Relaxed structures: Cmcm YGe3(001) on P-3m1 TiSe2(0001)

3 cells of YGe3(001) on 12 of TiSe2(0001), with [310] along [1-100]; the film is strained by +2.4% and +1.1% in the plane and −0.9% along its normal. The learned potential PET-MAD placed the film on the substrate, for up to three pairs of terminations. DFT then relaxed up to 6 Å on each side of the interface, with the rest of the substrate held and the rest of the film rigid, and the same atoms of each slab alone.

The interface (54 Ge, 48 Se, 24 Ti and 18 Y atoms), relaxed in r2SCAN+rVV10:
144
Lattice="0 12.2842 0 -10.6385 -6.1421 0 0 0 34.56" pbc="T T F"
Se -8.868 -5.119 6.527
Se -7.095 -2.048 6.527
Se -3.548 -2.048 6.527
Se -8.868 1.023 6.527
Se -5.322 1.023 6.527
Se -1.775 1.023 6.527
Se -7.095 4.095 6.527
Se -3.548 4.095 6.527
Se -0.002 4.095 6.527
Se -5.322 7.166 6.527
Se -1.775 7.166 6.527
Se -0.002 10.237 6.527
Ti -8.874 -3.082 8.046
Ti -7.101 -0.011 8.046
Ti -3.554 -0.011 8.046
Ti -8.874 3.06 8.046
Ti -5.327 3.06 8.046
Ti -1.781 3.06 8.046
Ti -7.101 6.131 8.046
Ti -3.554 6.131 8.046
Ti -0.008 6.131 8.046
Ti -5.327 9.202 8.046
Ti -1.781 9.202 8.046
Ti -0.008 12.273 8.046
Se -7.095 -4.092 9.566
Se -8.868 -1.021 9.566
Se -5.322 -1.021 9.566
Se -1.776 -1.021 9.566
Se -7.095 2.05 9.566
Se -3.549 2.05 9.566
Se -0.003 2.05 9.566
Se -8.868 5.121 9.566
Se -5.322 5.121 9.566
Se -1.776 5.121 9.566
Se -3.549 8.192 9.566
Se -0.003 8.192 9.566
Se -7.049 -2.056 12.506
Se -8.906 1.028 12.533
Se -5.325 1.006 12.497
Se -1.78 1.01 12.529
Se -7.109 4.087 12.515
Se -3.59 4.085 12.537
Se -0.007 4.094 12.529
Se -5.324 7.134 12.541
Se -8.871 7.156 12.52
Se -3.526 10.222 12.53
Se -0.028 10.211 12.548
Se -1.774 7.147 12.554
Ti -8.809 -3.03 13.976
Ti -3.533 0.007 14.01
Ti -7.103 0.059 13.974
Ti -5.377 3.035 14.046
Ti -8.873 3.07 14.04
Ti -1.83 3.106 13.999
Ti -10.599 6.115 13.999
Ti -7.11 6.082 14.025
Ti -3.525 6.122 14.042
Ti -5.282 9.174 13.994
Ti -0.017 6.105 14.067
Ti -1.781 9.178 14.07
Se -10.635 -4.084 15.499
Se -8.84 -1.045 15.543
Se -5.347 -1.031 15.594
Se -7.11 2.025 15.564
Se -3.565 2.036 15.553
Se -10.617 2.055 15.643
Se -8.887 5.12 15.586
Se -5.386 5.076 15.622
Se -1.793 5.107 15.591
Se -3.545 8.147 15.566
Se -7.069 8.185 15.569
Se -1.796 11.238 15.601
Y -7.137 -2.09 17.844
Y -3.582 -0.03 17.852
Ge -6.449 5.125 18.144
Ge -6.472 0.897 18.224
Ge -10.164 2.987 18.175
Ge -10.043 -1.259 18.269
Y -0.004 1.942 18.267
Ge -2.868 2.924 18.272
Ge -3.022 7.218 18.37
Ge -7.775 7.231 18.463
Ge -0.697 11.323 18.507
Ge -4.275 9.365 18.619
Ge -8.056 3.627 19.547
Ge -4.579 5.719 19.79
Ge -0.969 7.806 19.839
Ge -5.701 -0.474 20.128
Y -8.761 0.722 20.107
Y -5.208 2.786 20.127
Ge -9.312 5.816 20.066
Ge -5.868 7.91 20.059
Ge -2.239 9.993 20.088
Ge -9.19 -2.507 20.204
Ge -2.202 1.539 20.197
Y -1.689 4.882 20.156
Y -10.52 -4.418 22.115
Y -6.962 -2.356 22.127
Ge -10.022 -1.155 22.127
Y -3.442 -0.321 22.129
Ge -6.475 0.873 22.108
Ge -9.961 2.725 22.146
Ge -2.953 2.925 22.128
Ge -7.625 6.913 22.117
Ge -0.515 11.025 22.128
Ge -6.349 4.808 22.154
Ge -2.846 6.855 22.184
Ge -4.081 8.981 22.162
Ge -8.112 3.698 23.897
Ge -4.566 5.746 23.897
Ge -1.02 7.793 23.897
Ge -9.355 5.854 24.013
Ge -5.809 7.902 24.013
Ge -2.263 9.949 24.013
Ge -9.225 -2.556 24.057
Ge -5.679 -0.509 24.057
Y -8.751 0.713 24.06
Ge -2.133 1.539 24.057
Y -5.205 2.76 24.06
Y -1.659 4.808 24.06
Ge -9.995 -1.223 25.988
Ge -6.449 0.824 25.988
Ge -2.902 2.872 25.988
Ge -7.628 6.943 25.975
Ge -4.082 8.991 25.975
Ge -0.536 11.038 25.975
Y -10.527 -4.407 26.145
Y -6.981 -2.359 26.145
Y -3.435 -0.312 26.145
Ge -9.895 2.753 26.097
Ge -6.349 4.801 26.097
Ge -2.803 6.848 26.097
Ge -9.235 5.65 27.658
Ge -5.689 7.697 27.658
Ge -2.143 9.745 27.658
Ge -8.016 3.569 27.779
Ge -4.47 5.616 27.779
Ge -0.923 7.664 27.779
Y -8.698 0.638 27.909
Y -5.152 2.686 27.909
Y -1.606 4.733 27.909
Ge -9.382 -2.284 28.124
Ge -5.836 -0.236 28.124
Ge -2.29 1.811 28.124

The strained slab of Cmcm YGe3(001) alone (54 Ge and 18 Y atoms), relaxed in r2SCAN+rVV10:
72
Lattice="0 12.2842 0 -10.6385 -6.1421 0 0 0 23.04" pbc="T T F"
Ge -9.896 -1.387 6.527
Ge -6.35 0.66 6.527
Ge -2.804 2.707 6.527
Y -10.593 -4.279 6.663
Y -7.047 -2.232 6.663
Y -3.501 -0.184 6.663
Ge -7.7 7.089 6.791
Ge -4.154 9.137 6.791
Ge -0.608 11.184 6.791
Ge -10.043 2.946 6.876
Ge -6.497 4.993 6.875
Ge -2.95 7.041 6.875
Y -8.768 0.727 8.458
Y -5.222 2.774 8.458
Y -1.676 4.822 8.458
Ge -9.34 5.851 8.472
Ge -5.793 7.898 8.472
Ge -2.248 9.945 8.473
Ge -9.261 -2.512 8.629
Ge -5.715 -0.465 8.629
Ge -2.168 1.582 8.629
Ge -8.101 3.685 8.553
Ge -4.555 5.732 8.552
Ge -1.01 7.779 8.554
Y -10.519 -4.412 10.547
Y -6.973 -2.365 10.547
Ge -10.054 -1.132 10.536
Y -3.426 -0.318 10.547
Ge -6.507 0.915 10.536
Ge -2.961 2.963 10.536
Ge -9.929 2.753 10.553
Ge -6.383 4.8 10.553
Ge -2.837 6.848 10.553
Ge -7.63 6.935 10.661
Ge -4.083 8.982 10.66
Ge -0.537 11.03 10.661
Ge -8.122 3.712 12.312
Ge -4.576 5.759 12.312
Ge -1.03 7.807 12.312
Ge -9.365 5.868 12.428
Ge -5.819 7.916 12.428
Ge -2.273 9.963 12.428
Ge -9.235 -2.543 12.472
Ge -5.689 -0.495 12.472
Y -8.761 0.727 12.475
Ge -2.143 1.552 12.472
Y -5.215 2.774 12.475
Y -1.669 4.821 12.475
Ge -10.005 -1.21 14.404
Ge -6.459 0.838 14.404
Ge -2.912 2.885 14.404
Ge -7.638 6.957 14.39
Ge -4.092 9.004 14.39
Ge -0.546 11.052 14.39
Ge -9.905 2.767 14.512
Ge -6.359 4.815 14.512
Ge -2.813 6.862 14.512
Y -10.537 -4.393 14.56
Y -6.991 -2.345 14.56
Y -3.445 -0.298 14.56
Ge -9.245 5.664 16.073
Ge -5.699 7.711 16.073
Ge -2.153 9.758 16.073
Ge -8.026 3.583 16.194
Ge -4.48 5.63 16.194
Ge -0.934 7.677 16.194
Y -8.709 0.652 16.324
Y -5.162 2.699 16.324
Y -1.616 4.747 16.324
Ge -9.392 -2.27 16.539
Ge -5.846 -0.223 16.539
Ge -2.3 1.825 16.539
